Relaxed structures: Fm-3m Co2FeAl(110) on Pnma GdScO3(001)

2 cells of Co2FeAl(110) on 1 of GdScO3(001), with [001] along [100]; the film is strained by +1.7% and −0.9% in the plane and −0.4% along its normal. The learned potential PET-MAD placed the film on the substrate, for up to three pairs of terminations. DFT then relaxed up to 6 Å on each side of the interface, with the rest of the substrate held and the rest of the film rigid, and the same atoms of each slab alone.

The interface (12 Al, 24 Co, 12 Fe, 14 Gd, 42 O and 14 Sc atoms), relaxed in r2SCAN+rVV10:
118
Lattice="5.7402 0 0 0 7.9097 0 0 0 43.2" pbc="T T F"
O 2.095 0.186 6.757
O 2.091 3.765 6.752
O 0.332 5.931 7.012
Gd 3.09 1.98 7.483
Sc 0.225 3.996 7.528
Gd 2.606 5.934 7.532
Sc 0.225 7.867 7.533
O 5.368 1.976 7.803
O 4.079 4.5 8.596
O 4.083 7.359 8.598
O 1.089 4.39 9.285
O 1.095 7.461 9.283
O 2.531 1.977 9.553
Gd 5.375 5.927 10.065
Sc 2.909 3.97 10.226
Sc 2.911 7.892 10.227
Gd 0.374 1.979 10.339
O 3.208 5.932 10.931
O 4.622 0.579 11.27
O 4.623 3.38 11.269
O 1.757 0.512 11.884
O 1.757 3.443 11.884
O 0.299 5.932 12.245
Gd 3.228 1.977 12.825
Sc 0 0 12.925
Sc 0 3.955 12.925
Gd 2.512 5.932 13.024
O 5.441 1.977 13.605
O 3.983 4.467 13.966
O 3.983 7.398 13.966
O 1.113 4.467 14.61
O 1.113 7.398 14.61
O 2.571 1.977 14.97
Gd 5.382 5.932 15.551
Sc 2.87 0 15.65
Sc 2.87 3.955 15.65
Gd 0.358 1.977 15.75
O 3.169 5.932 16.331
O 4.627 0.512 16.691
O 4.627 3.443 16.691
O 1.757 0.512 17.335
O 1.757 3.443 17.335
O 0.299 5.932 17.696
Gd 3.228 1.977 18.276
Sc 0 0 18.376
Sc 0 3.955 18.376
Gd 2.512 5.932 18.476
O 5.441 1.977 19.056
O 3.983 4.467 19.417
O 3.983 7.398 19.417
O 1.133 4.473 20.039
O 1.134 7.391 20.038
O 2.57 1.978 20.434
Gd 5.369 5.932 20.986
Sc 2.863 0.02 21.094
Sc 2.863 3.935 21.093
Gd 0.36 1.978 21.202
O 3.146 5.932 21.733
O 4.692 0.399 22.023
O 4.692 3.556 22.024
O 1.704 0.489 22.802
O 1.706 3.469 22.805
O 0.283 5.932 23.225
Sc 5.618 0.01 23.758
Sc 5.618 3.944 23.759
Gd 2.52 5.93 23.819
Gd 3.054 1.977 23.96
O 5.314 1.977 24.331
O 3.777 4.252 24.601
O 3.776 7.612 24.597
Co 5.372 1.97 26.369
Fe 3.856 3.966 26.502
Fe 3.857 7.881 26.499
Co 5.365 5.923 26.583
Co 2.426 1.969 26.698
Al 1.061 3.945 26.66
Co 2.425 5.925 26.723
Al 1.059 7.904 26.66
Al 3.931 1.969 28.53
Co 5.311 3.943 28.546
Co 5.311 7.905 28.545
Fe 0.997 1.969 28.573
Co 2.486 3.944 28.593
Fe 1.014 5.924 28.603
Al 3.915 5.924 28.59
Co 2.486 7.903 28.593
Co 2.459 1.969 30.547
Co 5.316 1.969 30.556
Al 1.019 3.943 30.556
Fe 3.892 3.943 30.563
Co 2.46 5.924 30.573
Co 5.323 5.924 30.571
Al 1.019 7.905 30.556
Fe 3.892 7.905 30.563
Fe 1.018 1.969 32.543
Al 3.889 1.969 32.543
Co 2.454 3.946 32.543
Co 5.324 3.946 32.543
Fe 1.018 5.924 32.543
Al 3.889 5.924 32.543
Co 2.454 7.901 32.543
Co 5.324 7.901 32.543
Co 2.454 1.969 34.529
Co 5.324 1.969 34.529
Al 1.018 3.946 34.529
Fe 3.889 3.946 34.529
Co 2.454 5.924 34.529
Co 5.324 5.924 34.529
Al 1.018 7.901 34.529
Fe 3.889 7.901 34.529
Fe 1.018 1.969 36.516
Al 3.889 1.969 36.516
Co 2.454 3.946 36.516
Co 5.324 3.946 36.516
Fe 1.018 5.924 36.516
Al 3.889 5.924 36.516
Co 2.454 7.901 36.516
Co 5.324 7.901 36.516

The strained slab of Fm-3m Co2FeAl(110) alone (12 Al, 24 Co and 12 Fe atoms), relaxed in r2SCAN+rVV10:
48
Lattice="5.7402 0 0 0 7.9097 0 0 0 23.04" pbc="T T F"
Al 0.987 3.945 6.506
Al 0.987 7.9 6.506
Co 2.43 1.968 6.561
Co 5.284 1.968 6.561
Fe 3.857 3.945 6.637
Co 2.43 5.922 6.561
Co 5.284 5.922 6.561
Fe 3.857 7.9 6.637
Fe 0.987 1.968 8.519
Co 2.42 3.945 8.536
Co 5.295 3.945 8.536
Fe 0.987 5.922 8.519
Co 2.42 7.9 8.536
Co 5.295 7.9 8.536
Al 3.857 1.968 8.56
Al 3.857 5.922 8.56
Co 2.418 1.968 10.527
Co 5.296 1.968 10.527
Al 0.987 3.945 10.533
Fe 3.857 3.945 10.531
Co 2.418 5.922 10.527
Co 5.296 5.922 10.527
Al 0.987 7.9 10.533
Fe 3.857 7.9 10.531
Fe 0.987 1.968 12.513
Al 3.857 1.968 12.513
Co 2.422 3.945 12.513
Co 5.292 3.945 12.513
Fe 0.987 5.922 12.513
Al 3.857 5.922 12.513
Co 2.422 7.9 12.513
Co 5.292 7.9 12.513
Co 2.422 1.968 14.5
Co 5.292 1.968 14.5
Al 0.987 3.945 14.5
Fe 3.857 3.945 14.5
Co 2.422 5.922 14.5
Co 5.292 5.922 14.5
Al 0.987 7.9 14.5
Fe 3.857 7.9 14.5
Fe 0.987 1.968 16.486
Al 3.857 1.968 16.486
Co 2.422 3.945 16.486
Co 5.292 3.945 16.486
Fe 0.987 5.922 16.486
Al 3.857 5.922 16.486
Co 2.422 7.9 16.486
Co 5.292 7.9 16.486
